Relaxed structures from a DFT study of an adlayer of atomic C on Al/Ir-terminated IrAl(110)

They can include metastable forms and reference structures, such as a clean host or a free molecule. Learned potentials proposed many of the starting structures, and made any amorphous part.

A slab (Al32CIr32), relaxed in rev-vdW-DF2 with the first 32 atoms held:
65
Lattice="10.4141 0 0 -3.4714 9.8185 0 0 0 22.5" pbc="T T F"
Ir 0.868 1.227 6
Al 3.471 1.227 6
Ir 6.075 1.227 6
Al 8.678 1.227 6
Al 0 3.682 6
Ir 2.603 3.682 6
Al 5.207 3.682 6
Ir 7.81 3.682 6
Ir -0.868 6.136 6
Al 1.736 6.136 6
Ir 4.339 6.136 6
Al 6.943 6.136 6
Al -1.736 8.591 6
Ir 0.868 8.591 6
Al 3.471 8.591 6
Ir 6.075 8.591 6
Al 0 0 8.126
Ir 2.603 0 8.126
Al 5.207 0 8.126
Ir 7.81 0 8.126
Ir -0.868 2.455 8.126
Al 1.736 2.455 8.126
Ir 4.339 2.455 8.126
Al 6.943 2.455 8.126
Al -1.736 4.909 8.126
Ir 0.868 4.909 8.126
Al 3.471 4.909 8.126
Ir 6.075 4.909 8.126
Ir -2.603 7.364 8.126
Al 0 7.364 8.126
Ir 2.603 7.364 8.126
Al 5.207 7.364 8.126
Ir 0.825 1.241 10.23
Ir 6.06 1.229 10.191
Al 8.645 1.181 10.225
Ir 7.838 3.646 10.23
Ir 2.576 3.718 10.23
Ir -0.825 6.123 10.23
Ir 4.354 6.135 10.191
Al 1.768 6.182 10.225
Ir 0.861 8.604 10.191
Ir 6.081 8.578 10.191
Al 3.454 1.239 10.258
Al 0 3.682 10.349
Al 5.207 3.682 10.281
Al 6.959 6.125 10.258
Al -1.736 8.591 10.281
Al 3.471 8.591 10.252
Ir 2.602 0.021 12.272
Ir 4.319 2.448 12.272
Ir 6.095 4.915 12.272
Ir 7.811 7.343 12.272
Ir 2.626 7.395 12.25
Ir 4.316 9.786 12.25
Ir 9.371 2.207 12.405
Ir 1.042 5.155 12.405
Al 1.785 2.42 12.456
Al 8.629 4.944 12.456
Al 5.205 7.365 12.528
Al 1.737 9.817 12.528
Al 6.842 2.435 12.572
Al 3.571 4.929 12.572
Al -0.015 7.465 12.572
Al 6.957 9.717 12.573
C -0.001 3.681 12.848

A slab (Al32CIr32), relaxed in rev-vdW-DF2 with the first 32 atoms held:
65
Lattice="10.4141 0 0 -3.4714 9.8185 0 0 0 22.5" pbc="T T F"
Ir 0.868 1.227 6
Al 3.471 1.227 6
Ir 6.075 1.227 6
Al 8.678 1.227 6
Al 0 3.682 6
Ir 2.603 3.682 6
Al 5.207 3.682 6
Ir 7.81 3.682 6
Ir -0.868 6.136 6
Al 1.736 6.136 6
Ir 4.339 6.136 6
Al 6.943 6.136 6
Al -1.736 8.591 6
Ir 0.868 8.591 6
Al 3.471 8.591 6
Ir 6.075 8.591 6
Al 0 0 8.126
Ir 2.603 0 8.126
Al 5.207 0 8.126
Ir 7.81 0 8.126
Ir -0.868 2.455 8.126
Al 1.736 2.455 8.126
Ir 4.339 2.455 8.126
Al 6.943 2.455 8.126
Al -1.736 4.909 8.126
Ir 0.868 4.909 8.126
Al 3.471 4.909 8.126
Ir 6.075 4.909 8.126
Ir -2.603 7.364 8.126
Al 0 7.364 8.126
Ir 2.603 7.364 8.126
Al 5.207 7.364 8.126
Ir 0.868 1.229 10.202
Ir 6.075 1.224 10.202
Al 5.178 3.64 10.237
Ir 2.602 3.681 10.202
Ir 7.77 3.703 10.238
Ir 4.372 6.103 10.237
Al 6.942 6.137 10.236
Ir -0.901 6.168 10.238
Al -1.706 8.632 10.237
Ir 0.87 8.592 10.202
Ir 6.117 8.571 10.237
Al 3.471 1.227 10.278
Al 8.679 1.228 10.261
Al -0.001 3.683 10.276
Al 1.736 6.136 10.261
Al 3.474 8.589 10.274
Ir 7.814 0.021 12.275
Ir 9.542 2.432 12.276
Ir 4.345 2.463 12.287
Ir 0.888 4.92 12.276
Ir 2.584 7.354 12.275
Ir -0.874 9.81 12.287
Ir 6.094 4.942 12.388
Ir 7.786 7.334 12.387
Al -0.003 0.027 12.534
Al 6.944 2.425 12.528
Al 1.731 2.458 12.541
Al -1.614 4.823 12.495
Al 3.445 4.903 12.534
Al 0.028 7.373 12.528
Al 5.088 7.448 12.489
Al 1.739 9.816 12.542
C 6.977 6.112 13.572

A slab (Al32CIr32), relaxed in rev-vdW-DF2 with the first 32 atoms held:
65
Lattice="10.4141 0 0 -3.4714 9.8185 0 0 0 22.5" pbc="T T F"
Ir 0.868 1.227 6
Al 3.471 1.227 6
Ir 6.075 1.227 6
Al 8.678 1.227 6
Al 0 3.682 6
Ir 2.603 3.682 6
Al 5.207 3.682 6
Ir 7.81 3.682 6
Ir -0.868 6.136 6
Al 1.736 6.136 6
Ir 4.339 6.136 6
Al 6.943 6.136 6
Al -1.736 8.591 6
Ir 0.868 8.591 6
Al 3.471 8.591 6
Ir 6.075 8.591 6
Al 0 0 8.126
Ir 2.603 0 8.126
Al 5.207 0 8.126
Ir 7.81 0 8.126
Ir -0.868 2.455 8.126
Al 1.736 2.455 8.126
Ir 4.339 2.455 8.126
Al 6.943 2.455 8.126
Al -1.736 4.909 8.126
Ir 0.868 4.909 8.126
Al 3.471 4.909 8.126
Ir 6.075 4.909 8.126
Ir -2.603 7.364 8.126
Al 0 7.364 8.126
Ir 2.603 7.364 8.126
Al 5.207 7.364 8.126
Ir 0.826 1.247 10.237
Ir 6.072 1.227 10.203
Al 8.649 1.186 10.236
Ir 7.844 3.65 10.237
Al 0 3.682 10.236
Ir 2.57 3.714 10.238
Ir -0.826 6.116 10.237
Ir 4.342 6.137 10.202
Al 1.765 6.177 10.237
Ir 0.868 8.594 10.203
Ir 6.075 8.588 10.202
Al 3.469 1.229 10.275
Al 5.207 3.682 10.262
Al 6.944 6.136 10.275
Al -1.736 8.591 10.261
Al 3.472 8.591 10.278
Ir 7.817 0.009 12.287
Ir 4.357 2.466 12.277
Ir 6.057 4.899 12.277
Ir -2.6 7.385 12.276
Ir 2.598 7.355 12.287
Ir -0.872 9.798 12.276
Ir -0.846 2.484 12.387
Ir 0.846 4.878 12.387
Al 5.204 0.003 12.541
Al 1.854 2.37 12.491
Al 6.915 2.448 12.529
Al 3.499 4.917 12.531
Al 8.56 4.994 12.491
Al -0.002 7.393 12.531
Al 5.21 7.361 12.542
Al 6.944 9.789 12.531
C -0.002 3.682 13.571

A slab (Al32CIr32), relaxed in rev-vdW-DF2 with the first 32 atoms held:
65
Lattice="10.4141 0 0 -3.4714 9.8185 0 0 0 22.5" pbc="T T F"
Ir 0.868 1.227 6
Al 3.471 1.227 6
Ir 6.075 1.227 6
Al 8.678 1.227 6
Al 0 3.682 6
Ir 2.603 3.682 6
Al 5.207 3.682 6
Ir 7.81 3.682 6
Ir -0.868 6.136 6
Al 1.736 6.136 6
Ir 4.339 6.136 6
Al 6.943 6.136 6
Al -1.736 8.591 6
Ir 0.868 8.591 6
Al 3.471 8.591 6
Ir 6.075 8.591 6
Al 0 0 8.126
Ir 2.603 0 8.126
Al 5.207 0 8.126
Ir 7.81 0 8.126
Ir -0.868 2.455 8.126
Al 1.736 2.455 8.126
Ir 4.339 2.455 8.126
Al 6.943 2.455 8.126
Al -1.736 4.909 8.126
Ir 0.868 4.909 8.126
Al 3.471 4.909 8.126
Ir 6.075 4.909 8.126
Ir -2.603 7.364 8.126
Al 0 7.364 8.126
Ir 2.603 7.364 8.126
Al 5.207 7.364 8.126
Ir 0.88 1.244 10.207
Ir 6.123 1.193 10.235
Ir 2.603 3.682 10.202
Ir 7.811 3.682 10.207
Ir 4.328 6.12 10.207
Ir -0.917 6.171 10.235
Ir 0.868 8.591 10.207
Ir 6.075 8.591 10.165
Al 3.494 1.236 10.251
Al 8.708 1.235 10.285
Al 0.001 3.706 10.251
Al 5.206 3.658 10.251
Al 1.713 6.128 10.251
Al 6.913 6.128 10.285
Al -1.738 8.622 10.286
Al 3.474 8.561 10.285
Ir 2.683 0.049 12.274
Ir 4.378 2.427 12.273
Ir -0.848 2.546 12.274
Ir 6.056 4.818 12.274
Ir 0.829 4.937 12.273
Ir 2.524 7.315 12.274
Ir 7.676 7.458 12.287
Ir 4.472 9.724 12.287
Al 6.978 2.385 12.52
Al 1.801 2.546 12.536
Al 3.407 4.818 12.536
Al 8.643 4.979 12.52
Al -0.078 7.374 12.521
Al 1.813 9.808 12.52
Al 0.264 0.373 12.689
Al 4.945 6.992 12.688
C 6.075 8.592 12.834

A slab (Al32C4Ir32), relaxed in rev-vdW-DF2 with the first 32 atoms held:
68
Lattice="10.4141 0 0 -3.4714 9.8185 0 0 0 22.5" pbc="T T F"
Ir 0.868 1.227 6
Al 3.471 1.227 6
Ir 6.075 1.227 6
Al 8.678 1.227 6
Al 0 3.682 6
Ir 2.603 3.682 6
Al 5.207 3.682 6
Ir 7.81 3.682 6
Ir -0.868 6.136 6
Al 1.736 6.136 6
Ir 4.339 6.136 6
Al 6.943 6.136 6
Al -1.736 8.591 6
Ir 0.868 8.591 6
Al 3.471 8.591 6
Ir 6.075 8.591 6
Al 0 0 8.126
Ir 2.603 0 8.126
Al 5.207 0 8.126
Ir 7.81 0 8.126
Ir -0.868 2.455 8.126
Al 1.736 2.455 8.126
Ir 4.339 2.455 8.126
Al 6.943 2.455 8.126
Al -1.736 4.909 8.126
Ir 0.868 4.909 8.126
Al 3.471 4.909 8.126
Ir 6.075 4.909 8.126
Ir -2.603 7.364 8.126
Al 0 7.364 8.126
Ir 2.603 7.364 8.126
Al 5.207 7.364 8.126
Ir 0.861 1.217 10.21
Al 3.483 1.218 10.215
Al 8.687 1.258 10.203
Al -0.012 3.69 10.216
Ir 2.611 3.691 10.21
Al 5.198 3.651 10.203
Al 1.71 6.118 10.202
Al -1.709 8.61 10.202
Ir 6.102 1.205 10.28
Ir 7.784 3.704 10.28
Ir 4.316 6.104 10.261
Ir -0.898 6.155 10.28
Al 6.904 6.163 10.282
Ir 0.898 8.573 10.28
Al 3.51 8.564 10.282
Ir 6.098 8.624 10.261
Ir 2.635 0.11 12.35
Al 5.207 7.364 12.325
Ir 8.044 0.206 12.396
Ir 4.246 2.388 12.35
Ir -0.774 2.521 12.351
Al 1.736 2.454 12.37
Ir 5.841 4.703 12.397
Ir 0.837 4.799 12.35
Al 8.45 5.071 12.426
Ir 2.487 7.076 12.396
Ir -2.487 7.652 12.396
Al 1.964 9.657 12.426
Al 6.943 2.454 12.527
Al 0 7.363 12.527
Al 0.122 0.171 12.724
Al 3.35 4.737 12.725
C 6.818 6.224 12.969
C 3.596 8.503 12.97
C 4.056 0.813 13.44
C -0.585 4.096 13.44

A slab (Al32C4Ir32), relaxed in rev-vdW-DF2 with the first 32 atoms held:
68
Lattice="10.4141 0 0 -3.4714 9.8185 0 0 0 22.5" pbc="T T F"
Ir 0.868 1.227 6
Al 3.471 1.227 6
Ir 6.075 1.227 6
Al 8.678 1.227 6
Al 0 3.682 6
Ir 2.603 3.682 6
Al 5.207 3.682 6
Ir 7.81 3.682 6
Ir -0.868 6.136 6
Al 1.736 6.136 6
Ir 4.339 6.136 6
Al 6.943 6.136 6
Al -1.736 8.591 6
Ir 0.868 8.591 6
Al 3.471 8.591 6
Ir 6.075 8.591 6
Al 0 0 8.126
Ir 2.603 0 8.126
Al 5.207 0 8.126
Ir 7.81 0 8.126
Ir -0.868 2.455 8.126
Al 1.736 2.455 8.126
Ir 4.339 2.455 8.126
Al 6.943 2.455 8.126
Al -1.736 4.909 8.126
Ir 0.868 4.909 8.126
Al 3.471 4.909 8.126
Ir 6.075 4.909 8.126
Ir -2.603 7.364 8.126
Al 0 7.364 8.126
Ir 2.603 7.364 8.126
Al 5.207 7.364 8.126
Ir 6.069 1.249 10.249
Al 8.684 1.205 10.177
Al 3.453 1.255 10.174
Al 5.192 3.694 10.211
Al 6.949 6.114 10.177
Al 1.717 6.165 10.174
Ir 4.333 6.159 10.249
Al 3.457 8.604 10.211
Ir 0.857 1.235 10.275
Al -0.015 3.69 10.328
Ir 2.575 3.712 10.253
Ir 7.802 3.653 10.276
Ir -0.878 6.144 10.276
Al -1.75 8.6 10.328
Ir 0.839 8.621 10.253
Ir 6.066 8.562 10.275
Ir 4.316 2.6 12.349
Ir 2.58 7.509 12.349
Al 5.153 0.114 12.443
Ir 2.697 0.3 12.392
Ir 9.428 2.201 12.387
Ir 5.98 4.836 12.355
Al 3.417 5.023 12.443
Ir 0.961 5.21 12.392
Ir 7.692 7.111 12.387
Ir 4.245 9.745 12.355
Al 6.98 2.327 12.534
Al 1.741 2.585 12.499
Al 8.643 4.83 12.454
Al 5.244 7.237 12.534
Al 0.005 7.494 12.499
Al 6.907 9.739 12.454
C -0.016 3.706 12.961
C -1.751 8.615 12.961
C 5.495 3.459 13.571
C 3.759 8.368 13.571

A slab (Al32C4Ir32), relaxed in rev-vdW-DF2 with the first 32 atoms held:
68
Lattice="10.4141 0 0 -3.4714 9.8185 0 0 0 22.5" pbc="T T F"
Ir 0.868 1.227 6
Al 3.471 1.227 6
Ir 6.075 1.227 6
Al 8.678 1.227 6
Al 0 3.682 6
Ir 2.603 3.682 6
Al 5.207 3.682 6
Ir 7.81 3.682 6
Ir -0.868 6.136 6
Al 1.736 6.136 6
Ir 4.339 6.136 6
Al 6.943 6.136 6
Al -1.736 8.591 6
Ir 0.868 8.591 6
Al 3.471 8.591 6
Ir 6.075 8.591 6
Al 0 0 8.126
Ir 2.603 0 8.126
Al 5.207 0 8.126
Ir 7.81 0 8.126
Ir -0.868 2.455 8.126
Al 1.736 2.455 8.126
Ir 4.339 2.455 8.126
Al 6.943 2.455 8.126
Al -1.736 4.909 8.126
Ir 0.868 4.909 8.126
Al 3.471 4.909 8.126
Ir 6.075 4.909 8.126
Ir -2.603 7.364 8.126
Al 0 7.364 8.126
Ir 2.603 7.364 8.126
Al 5.207 7.364 8.126
Al 8.651 1.209 10.202
Al 5.232 3.701 10.202
Ir 4.331 6.127 10.21
Al 6.953 6.129 10.215
Al 1.743 6.169 10.202
Al -1.745 8.561 10.202
Al 3.458 8.6 10.216
Ir 6.081 8.602 10.21
Ir 0.843 1.195 10.261
Ir 6.044 1.246 10.28
Al 3.432 1.255 10.281
Al 0.037 3.656 10.281
Ir 2.625 3.716 10.261
Ir 7.839 3.664 10.279
Ir -0.842 6.116 10.279
Ir 0.84 8.614 10.28
Al 1.734 2.456 12.326
Al 4.978 0.162 12.425
Ir 9.428 2.168 12.396
Ir 4.453 2.743 12.396
Al -1.51 4.75 12.425
Ir 6.104 5.02 12.351
Ir 1.099 5.116 12.396
Ir 7.715 7.299 12.35
Ir 2.695 7.431 12.351
Al 5.205 7.365 12.37
Ir -1.102 9.614 12.396
Ir 4.307 9.709 12.351
Al 6.941 2.455 12.526
Al -0.001 7.365 12.526
Al 3.591 5.082 12.724
Al 6.82 9.648 12.724
C 3.346 1.316 12.972
C 0.123 3.595 12.972
C 7.526 5.724 13.44
C 2.884 9.007 13.441

A slab (Al32C4Ir32), relaxed in rev-vdW-DF2 with the first 32 atoms held:
68
Lattice="10.4141 0 0 -3.4714 9.8185 0 0 0 22.5" pbc="T T F"
Ir 0.868 1.227 6
Al 3.471 1.227 6
Ir 6.075 1.227 6
Al 8.678 1.227 6
Al 0 3.682 6
Ir 2.603 3.682 6
Al 5.207 3.682 6
Ir 7.81 3.682 6
Ir -0.868 6.136 6
Al 1.736 6.136 6
Ir 4.339 6.136 6
Al 6.943 6.136 6
Al -1.736 8.591 6
Ir 0.868 8.591 6
Al 3.471 8.591 6
Ir 6.075 8.591 6
Al 0 0 8.126
Ir 2.603 0 8.126
Al 5.207 0 8.126
Ir 7.81 0 8.126
Ir -0.868 2.455 8.126
Al 1.736 2.455 8.126
Ir 4.339 2.455 8.126
Al 6.943 2.455 8.126
Al -1.736 4.909 8.126
Ir 0.868 4.909 8.126
Al 3.471 4.909 8.126
Ir 6.075 4.909 8.126
Ir -2.603 7.364 8.126
Al 0 7.364 8.126
Ir 2.603 7.364 8.126
Al 5.207 7.364 8.126
Ir 0.868 1.228 10.234
Al 3.482 1.203 10.173
Al 8.667 1.252 10.173
Al 0.006 3.684 10.211
Al 1.75 6.11 10.177
Al 6.928 6.164 10.177
Al -1.743 8.589 10.21
Ir 6.074 1.227 10.273
Ir 2.621 3.657 10.258
Al 5.205 3.684 10.327
Ir 7.806 3.717 10.272
Ir -0.868 6.137 10.266
Ir 4.339 6.137 10.278
Ir 0.871 8.557 10.272
Al 3.473 8.59 10.327
Ir 6.057 8.616 10.258
Ir -0.795 2.542 12.343
Ir -0.943 9.732 12.343
Ir 7.927 0.289 12.388
Ir 4.222 2.165 12.388
Ir 0.87 4.78 12.357
Ir 6.167 5.175 12.389
Ir 2.509 7.098 12.389
Ir -2.606 7.493 12.357
Al -0.023 0.109 12.492
Al 1.757 2.347 12.491
Al 6.952 2.553 12.462
Al 3.44 4.797 12.496
Al 8.609 5.037 12.475
Al 0.068 7.236 12.476
Al 5.238 7.477 12.496
Al 1.726 9.72 12.461
C 5.194 3.671 12.959
C 3.484 8.602 12.959
C -0.323 3.916 13.566
C -1.415 8.359 13.566

A slab (Al32C5Ir32), relaxed in rev-vdW-DF2 with the first 32 atoms held:
69
Lattice="10.4141 0 0 -3.4714 9.8185 0 0 0 22.5" pbc="T T F"
Ir 0.868 1.227 6
Al 3.471 1.227 6
Ir 6.075 1.227 6
Al 8.678 1.227 6
Al 0 3.682 6
Ir 2.603 3.682 6
Al 5.207 3.682 6
Ir 7.81 3.682 6
Ir -0.868 6.136 6
Al 1.736 6.136 6
Ir 4.339 6.136 6
Al 6.943 6.136 6
Al -1.736 8.591 6
Ir 0.868 8.591 6
Al 3.471 8.591 6
Ir 6.075 8.591 6
Al 0 0 8.126
Ir 2.603 0 8.126
Al 5.207 0 8.126
Ir 7.81 0 8.126
Ir -0.868 2.455 8.126
Al 1.736 2.455 8.126
Ir 4.339 2.455 8.126
Al 6.943 2.455 8.126
Al -1.736 4.909 8.126
Ir 0.868 4.909 8.126
Al 3.471 4.909 8.126
Ir 6.075 4.909 8.126
Ir -2.603 7.364 8.126
Al 0 7.364 8.126
Ir 2.603 7.364 8.126
Al 5.207 7.364 8.126
Ir 0.879 1.19 10.214
Al 8.698 1.24 10.166
Al 5.215 3.629 10.199
Al 0.017 3.692 10.196
Ir 2.633 3.669 10.198
Ir 7.825 3.684 10.25
Al 1.744 6.119 10.204
Ir 4.354 6.092 10.237
Al 3.483 1.192 10.261
Ir 6.118 1.203 10.267
Al 6.936 6.128 10.264
Ir -0.891 6.161 10.329
Al 3.542 8.547 10.277
Al -1.707 8.587 10.345
Ir 0.912 8.598 10.305
Ir 6.133 8.586 10.275
Ir 7.997 0.189 12.326
Al 1.822 2.355 12.315
Ir -0.763 2.552 12.313
Ir 0.962 4.723 12.345
Ir 5.957 4.71 12.343
Ir 4.333 2.38 12.361
Ir 2.671 6.943 12.412
Al 5.354 7.3 12.353
Al -0.008 0.204 12.506
Al 6.972 2.439 12.526
Al 8.529 4.987 12.462
Al 0.243 7.21 12.493
Al 2.074 9.486 12.482
Ir 2.936 0.026 12.68
Al 3.474 4.66 12.8
Ir -2.119 7.597 12.803
C 6.965 6.225 13.025
C 3.752 8.405 13.006
C 4.462 0.894 13.545
C -0.404 4.015 13.479
C -2.12 9.281 13.668

A slab (Al32C5Ir32), relaxed in rev-vdW-DF2 with the first 32 atoms held:
69
Lattice="10.4141 0 0 -3.4714 9.8185 0 0 0 22.5" pbc="T T F"
Ir 0.868 1.227 6
Al 3.471 1.227 6
Ir 6.075 1.227 6
Al 8.678 1.227 6
Al 0 3.682 6
Ir 2.603 3.682 6
Al 5.207 3.682 6
Ir 7.81 3.682 6
Ir -0.868 6.136 6
Al 1.736 6.136 6
Ir 4.339 6.136 6
Al 6.943 6.136 6
Al -1.736 8.591 6
Ir 0.868 8.591 6
Al 3.471 8.591 6
Ir 6.075 8.591 6
Al 0 0 8.126
Ir 2.603 0 8.126
Al 5.207 0 8.126
Ir 7.81 0 8.126
Ir -0.868 2.455 8.126
Al 1.736 2.455 8.126
Ir 4.339 2.455 8.126
Al 6.943 2.455 8.126
Al -1.736 4.909 8.126
Ir 0.868 4.909 8.126
Al 3.471 4.909 8.126
Ir 6.075 4.909 8.126
Ir -2.603 7.364 8.126
Al 0 7.364 8.126
Ir 2.603 7.364 8.126
Al 5.207 7.364 8.126
Ir 0.888 1.221 10.244
Al 8.68 1.238 10.163
Al 0.017 3.676 10.192
Ir -0.814 6.132 10.219
Al 1.774 6.098 10.179
Ir 0.901 8.525 10.234
Al -1.722 8.591 10.218
Al 3.501 1.172 10.301
Ir 6.077 1.234 10.311
Ir 2.648 3.641 10.251
Al 5.225 3.649 10.311
Ir 7.791 3.694 10.274
Ir 4.376 6.084 10.292
Al 6.977 6.16 10.266
Al 3.49 8.57 10.279
Ir 6.085 8.6 10.266
Ir -0.788 2.496 12.326
Ir 8.006 0.23 12.371
Al 1.747 2.394 12.373
Ir 0.923 4.764 12.351
Al -1.562 4.917 12.402
Ir 2.556 7.029 12.397
Ir -2.367 7.333 12.381
Al 5.125 7.459 12.384
Ir -0.725 9.543 12.415
Al 1.844 9.547 12.404
Al -3.364 9.781 12.441
Al 3.557 4.749 12.461
Al 7.027 2.505 12.568
Ir 6.463 5.077 12.614
Ir 4.395 1.932 12.713
Al 0.101 7.191 12.735
C 5.243 3.631 12.985
C 3.536 8.56 12.992
C 6.569 6.782 13.492
C 2.823 1.271 13.57
C 0.141 3.544 13.601

A slab (Al32C5Ir32), relaxed in rev-vdW-DF2 with the first 32 atoms held:
69
Lattice="10.4141 0 0 -3.4714 9.8185 0 0 0 22.5" pbc="T T F"
Ir 0.868 1.227 6
Al 3.471 1.227 6
Ir 6.075 1.227 6
Al 8.678 1.227 6
Al 0 3.682 6
Ir 2.603 3.682 6
Al 5.207 3.682 6
Ir 7.81 3.682 6
Ir -0.868 6.136 6
Al 1.736 6.136 6
Ir 4.339 6.136 6
Al 6.943 6.136 6
Al -1.736 8.591 6
Ir 0.868 8.591 6
Al 3.471 8.591 6
Ir 6.075 8.591 6
Al 0 0 8.126
Ir 2.603 0 8.126
Al 5.207 0 8.126
Ir 7.81 0 8.126
Ir -0.868 2.455 8.126
Al 1.736 2.455 8.126
Ir 4.339 2.455 8.126
Al 6.943 2.455 8.126
Al -1.736 4.909 8.126
Ir 0.868 4.909 8.126
Al 3.471 4.909 8.126
Ir 6.075 4.909 8.126
Ir -2.603 7.364 8.126
Al 0 7.364 8.126
Ir 2.603 7.364 8.126
Al 5.207 7.364 8.126
Ir 0.873 1.229 10.229
Al 3.463 1.208 10.249
Al 8.688 1.282 10.196
Al -0.014 3.712 10.205
Ir 2.602 3.701 10.189
Al 5.185 3.66 10.198
Ir 7.775 3.726 10.241
Al 1.691 6.119 10.191
Ir 4.3 6.118 10.223
Al 6.87 6.176 10.246
Ir 6.076 1.221 10.264
Ir -0.943 6.163 10.286
Ir 0.852 8.575 10.297
Al 3.49 8.587 10.269
Ir 6.094 8.625 10.311
Al -1.75 8.591 10.377
Ir 4.203 2.477 12.343
Ir 0.846 4.848 12.328
Al 5.134 7.404 12.339
Ir 7.925 0.338 12.371
Al 1.664 2.561 12.381
Ir -0.896 2.711 12.353
Ir 5.778 4.793 12.373
Al 8.303 5.236 12.417
Ir 2.584 7.1 12.352
Al 1.904 9.661 12.405
Ir 2.507 0.269 12.545
Al 6.86 2.562 12.512
Al 0.136 7.228 12.456
Al -0.058 0.426 12.71
Al 3.321 4.781 12.815
Ir -2.703 7.963 12.831
C 3.572 8.599 12.977
C 6.703 6.355 13.062
C 4.15 0.933 13.437
C -0.687 4.322 13.392
C -1.02 8.336 13.534

A slab (Al32C5Ir32), relaxed in rev-vdW-DF2 with the first 32 atoms held:
69
Lattice="10.4141 0 0 -3.4714 9.8185 0 0 0 22.5" pbc="T T F"
Ir 0.868 1.227 6
Al 3.471 1.227 6
Ir 6.075 1.227 6
Al 8.678 1.227 6
Al 0 3.682 6
Ir 2.603 3.682 6
Al 5.207 3.682 6
Ir 7.81 3.682 6
Ir -0.868 6.136 6
Al 1.736 6.136 6
Ir 4.339 6.136 6
Al 6.943 6.136 6
Al -1.736 8.591 6
Ir 0.868 8.591 6
Al 3.471 8.591 6
Ir 6.075 8.591 6
Al 0 0 8.126
Ir 2.603 0 8.126
Al 5.207 0 8.126
Ir 7.81 0 8.126
Ir -0.868 2.455 8.126
Al 1.736 2.455 8.126
Ir 4.339 2.455 8.126
Al 6.943 2.455 8.126
Al -1.736 4.909 8.126
Ir 0.868 4.909 8.126
Al 3.471 4.909 8.126
Ir 6.075 4.909 8.126
Ir -2.603 7.364 8.126
Al 0 7.364 8.126
Ir 2.603 7.364 8.126
Al 5.207 7.364 8.126
Ir 0.868 1.249 10.209
Al 3.485 1.218 10.188
Al 8.693 1.296 10.188
Al -0.03 3.703 10.197
Ir 2.582 3.674 10.209
Al 1.676 6.1 10.188
Al 6.861 6.194 10.207
Ir 6.092 1.256 10.264
Al 5.178 3.686 10.313
Ir 7.752 3.763 10.272
Ir 4.317 6.11 10.298
Ir -0.964 6.165 10.273
Al -1.749 8.618 10.313
Ir 0.846 8.565 10.265
Al 3.46 8.599 10.293
Ir 6.092 8.621 10.298
Ir 7.945 0.227 12.326
Ir -0.841 2.61 12.317
Ir 0.731 4.831 12.317
Ir 2.435 7.16 12.327
Al 5.144 0.045 12.379
Ir 2.552 0.171 12.375
Ir 4.16 2.446 12.375
Al 8.205 5.242 12.397
Al 5.068 7.462 12.394
Al 1.677 2.495 12.527
Al 7.079 2.488 12.48
Al 0.014 7.223 12.48
Al -0.022 0.326 12.617
Al 3.155 4.82 12.621
Ir 5.581 4.794 12.716
Ir -2.659 7.867 12.715
C 3.389 8.649 12.948
C 6.623 6.362 13.124
C -0.826 4.266 13.334
C 5.545 3.079 13.561
C -1.055 8.473 13.561

A slab (Al32C6Ir32), relaxed in rev-vdW-DF2 with the first 32 atoms held:
70
Lattice="10.4141 0 0 -3.4714 9.8185 0 0 0 22.5" pbc="T T F"
Ir 0.868 1.227 6
Al 3.471 1.227 6
Ir 6.075 1.227 6
Al 8.678 1.227 6
Al 0 3.682 6
Ir 2.603 3.682 6
Al 5.207 3.682 6
Ir 7.81 3.682 6
Ir -0.868 6.136 6
Al 1.736 6.136 6
Ir 4.339 6.136 6
Al 6.943 6.136 6
Al -1.736 8.591 6
Ir 0.868 8.591 6
Al 3.471 8.591 6
Ir 6.075 8.591 6
Al 0 0 8.126
Ir 2.603 0 8.126
Al 5.207 0 8.126
Ir 7.81 0 8.126
Ir -0.868 2.455 8.126
Al 1.736 2.455 8.126
Ir 4.339 2.455 8.126
Al 6.943 2.455 8.126
Al -1.736 4.909 8.126
Ir 0.868 4.909 8.126
Al 3.471 4.909 8.126
Ir 6.075 4.909 8.126
Ir -2.603 7.364 8.126
Al 0 7.364 8.126
Ir 2.603 7.364 8.126
Al 5.207 7.364 8.126
Ir 5.998 1.254 10.224
Al -0.015 3.687 10.219
Al 5.219 3.678 10.219
Ir -0.792 6.11 10.225
Al -1.736 8.593 10.196
Ir 0.867 8.591 10.188
Al 3.47 8.591 10.197
Al 3.433 1.211 10.259
Al 8.644 1.219 10.276
Ir 0.818 1.26 10.296
Ir 2.603 3.681 10.337
Ir 7.809 3.682 10.308
Ir 4.389 6.106 10.298
Al 6.978 6.147 10.272
Al 1.774 6.153 10.259
Ir 6.074 8.592 10.277
Ir 7.604 0.051 12.324
Ir -2.402 7.316 12.322
Ir 2.544 7.482 12.327
Ir -0.814 9.704 12.325
Al 6.768 2.42 12.4
Al 1.421 2.631 12.408
Al 3.775 4.737 12.409
Al -1.57 4.947 12.399
Al 4.988 7.552 12.489
Al -3.258 9.635 12.487
Ir 4.137 2.151 12.65
Al 0.035 7.439 12.609
Al 1.695 9.748 12.605
Ir 9.176 2.256 12.69
Ir 6.433 5.114 12.681
Ir 1.061 5.218 12.65
C 5.312 3.617 13.104
C -0.114 3.752 13.107
C 9.11 0.503 13.463
C 2.521 1.45 13.458
C 2.676 5.917 13.46
C 6.507 6.865 13.461
